Relaxed point defects in Cd3TeI4 (I-4m2)

Each is one defect in a periodic cell, named by the atoms that it adds and removes. Nearby atoms may have rearranged, and its site needn't be the most stable one. Unless it was free, the lattice is the bulk crystal's, which may come from another functional.

One interstitial H atom (Cd18HI24Te6, charge +1), relaxed in r2SCAN+rVV10:
49
Lattice="8.9129 -4.4565 0 8.9129 8.9129 0 2.2282 -6.6847 15.9205" pbc="T T T"
Cd 13.292 0.014 0.036
Cd 8.832 4.479 0.042
Cd 8.841 -4.438 0.062
Cd 4.37 0.024 0.062
Cd 8.841 0.02 0.05
Cd 13.289 4.466 0.067
I 4.395 -2.211 1.775
I 8.836 -2.208 1.776
I 8.847 2.247 1.769
I 13.305 2.23 1.776
I 4.39 2.254 1.777
I 8.849 6.7 1.775
I 11.125 -4.465 4.576
I 6.663 -4.448 4.579
I 6.652 -0.021 4.575
I 11.124 -0.027 4.566
I 15.571 -0.02 4.557
I 11.127 4.457 4.556
Cd 8.899 -4.42 6.285
Cd 8.892 -0.065 6.27
Cd 4.433 -0.022 6.302
Cd 13.355 -0.02 6.277
Cd 8.893 4.443 6.251
Cd 13.342 4.471 6.285
Te 8.901 2.199 7.946
Te 8.906 -6.686 7.952
Te 4.465 -2.242 8.033
Te 8.901 -2.236 8.05
Te 13.317 -2.236 8.007
Te 13.341 2.222 7.985
Cd 6.684 -6.525 9.593
Cd 11.119 -6.546 9.629
Cd 15.582 -2.416 9.582
Cd 11.1 2.089 9.63
Cd 6.684 -2.228 9.739
Cd 11.121 -2.246 9.744
H 17.724 -0.01 11.299
I 10.787 -8.921 11.393
I 15.847 -0.009 11.373
I 6.477 -4.466 11.47
I 11.067 -4.463 11.493
I 6.697 -0.003 11.483
I 11.323 -0.004 11.472
I 13.287 -6.679 14.228
I 4.379 -6.647 14.238
I 8.829 -6.647 14.242
I 8.841 -2.215 14.229
I 13.307 -2.229 14.241
I 17.754 -2.249 14.249

One interstitial H atom (Cd18HI24Te6, charge -1), loosely relaxed in r2SCAN+rVV10:
49
Lattice="8.9129 -4.4565 0 8.9129 8.9129 0 2.2282 -6.6847 15.9205" pbc="T T T"
Cd 13.366 0.002 0.009
Cd 8.91 4.449 0.027
I 4.458 -2.236 1.702
I 8.909 -2.238 1.667
I 4.437 2.22 1.717
I 8.934 2.201 1.707
I 13.36 2.224 1.727
I 8.883 6.688 1.722
I 6.833 -4.233 4.513
I 10.979 -0.216 4.512
I 6.8 4.181 4.529
I 11.029 4.678 4.534
I 11.164 -4.466 4.603
I 6.642 -0.014 4.597
H 13.403 2.194 4.88
Cd 13.355 0.588 5.888
Cd 13.39 3.82 5.89
Cd 8.952 -4.403 6.347
Cd 8.855 -0.02 6.339
Cd 4.45 -0.012 6.445
Cd 8.906 4.472 6.364
Te 4.458 -2.493 7.717
Te 13.345 -1.982 7.709
Te 8.862 -6.654 8.024
Te 8.93 2.222 8.024
Te 8.899 -2.21 8.076
Te 13.352 2.213 8.282
Cd 11.26 -6.72 9.494
Cd 15.448 -2.184 9.499
Cd 6.515 -2.265 9.562
Cd 11.283 -2.178 9.556
Cd 6.717 -6.679 9.83
Cd 11.071 2.228 9.825
I 11.234 -4.468 11.245
I 6.574 0.024 11.252
I 2.15 -4.364 11.43
I 15.62 -0.087 11.436
I 6.733 -4.383 11.464
I 11.056 -0.071 11.461
I 4.453 -6.687 14.195
I 8.908 -6.662 14.205
I 13.386 -6.665 14.19
I 17.812 -2.255 14.197
I 8.914 -2.227 14.226
I 13.354 -2.242 14.218
Cd 6.679 -6.686 15.915
Cd 11.157 -6.685 15.895
Cd 15.59 -2.252 15.917
Cd 11.133 2.201 15.905

One interstitial H atom (Cd18HI24Te6, atomic moments summing to 0.6 μB), relaxed in r2SCAN+rVV10:
49
Lattice="8.9129 -4.4565 0 8.9129 8.9129 0 2.2282 -6.6847 15.9205" pbc="T T T"
Cd 13.366 0 0
I 4.457 -2.236 1.7
I 8.904 -2.236 1.69
I 4.44 2.223 1.709
I 8.905 2.216 1.7
I 13.365 2.221 1.727
I 8.91 6.679 1.7
I 11.134 -4.47 4.506
I 6.731 -4.418 4.495
I 11.076 -0.064 4.488
I 6.672 0.003 4.507
I 15.629 -0.05 4.495
I 11.1 4.495 4.496
H 13.339 2.214 5.573
Cd 4.444 -0.008 6.247
Cd 8.88 -0.017 6.247
Cd 13.348 0.235 6.156
Cd 13.374 4.203 6.163
Cd 8.929 -4.427 6.252
Cd 8.908 4.463 6.255
Te 4.469 -2.346 7.791
Te 13.343 -2.124 7.791
Te 8.922 -6.673 7.938
Te 8.9 2.226 7.935
Te 8.906 -2.223 7.963
Te 13.371 2.22 8.249
Cd 11.221 -6.708 9.546
Cd 15.512 -2.201 9.537
Cd 6.618 -2.247 9.569
Cd 11.196 -2.207 9.571
Cd 6.836 -6.68 9.77
Cd 10.995 2.226 9.762
I 11.188 -4.466 11.271
I 6.594 0.013 11.264
I 2.182 -4.401 11.395
I 6.687 -4.403 11.409
I 11.102 -0.051 11.407
I 15.612 -0.057 11.394
I 4.451 -6.687 14.189
I 8.904 -6.667 14.193
I 13.372 -6.674 14.197
I 8.902 -2.223 14.199
I 13.363 -2.248 14.202
I 17.817 -2.25 14.194
Cd 6.678 -6.688 15.91
Cd 11.139 -6.69 15.901
Cd 11.131 -2.238 15.912
Cd 15.591 -2.245 15.916
Cd 11.136 2.214 15.903
